Relaxed structures: Im-3m Cr(100) on P-6m2 TaN(10-10)

1 cell of Cr(100) on 1 of TaN(10-10), with [001] along [0001]; the film is strained by −0.7% and −2.4% in the plane and +1.7% along its normal. The learned potential PET-MAD placed the film on the substrate, for up to three pairs of terminations. DFT then relaxed up to 6 Å on each side of the interface, with the rest of the substrate held and the rest of the film rigid, and the same atoms of each slab alone.

The interface (Cr8N5Ta5), relaxed in r2SCAN+rVV10:
18
Lattice="2.8808 0 0 0 2.9305 0 0 0 38.4" pbc="T T F"
Ta 0.001 0.002 7.611
N 1.439 1.467 8.446
Ta 0.002 1.465 10.129
N 1.438 2.929 10.98
Ta 0 0 12.663
N 1.44 1.465 13.509
Ta 2.88 1.466 15.208
N 1.439 0.001 16.052
Ta 2.879 0.002 17.77
N 1.439 1.468 18.413
Cr 1.436 1.473 20.352
Cr 2.876 0.009 21.768
Cr 1.436 1.475 23.275
Cr 2.876 0.011 24.751
Cr 1.436 1.476 26.227
Cr 2.876 0.011 27.727
Cr 1.436 1.476 29.227
Cr 2.876 0.011 30.727

The strained slab of Im-3m Cr(100) alone (Cr8), relaxed in r2SCAN+rVV10:
8
Lattice="2.8808 0 0 0 2.9305 0 0 0 24" pbc="T T F"
Cr 1.442 1.477 6.801
Cr 0.002 0.012 8.271
Cr 1.442 1.477 9.777
Cr 0.002 0.012 11.264
Cr 1.442 1.477 12.75
Cr 0.002 0.012 14.25
Cr 1.442 1.477 15.751
Cr 0.002 0.012 17.251
